Relaxed surfaces of ScClH2 (P-3m1)

Miller indices refer to the conventional cell with roughly a = 3.5 Å, c = 9.4 Å. A slab's termination, or an adsorbate's site, needn't be the most stable one. Unless it was free, the lattice is the bulk crystal's, which may come from another functional.

A (0001) slab (4 Cl, 8 H and 4 Sc atoms), relaxed in r2SCAN:
16
Lattice="3.4215 0 0 -1.7107 2.9631 0 0 0 31.0798" pbc="T T F"
Cl 0 1.975 7.45
Sc 1.711 0.988 9.157
H 0 0 9.373
H 0 1.975 10.109
H 1.711 0.988 11.2
H 0 0 11.936
Sc 0 1.975 12.152
Cl 1.711 0.988 13.859
Cl 0 1.975 17.221
Sc 1.711 0.988 18.928
H 0 0 19.144
H 0 1.975 19.88
H 1.711 0.988 20.971
H 0 0 21.707
Sc 0 1.975 21.923
Cl 1.711 0.988 23.63
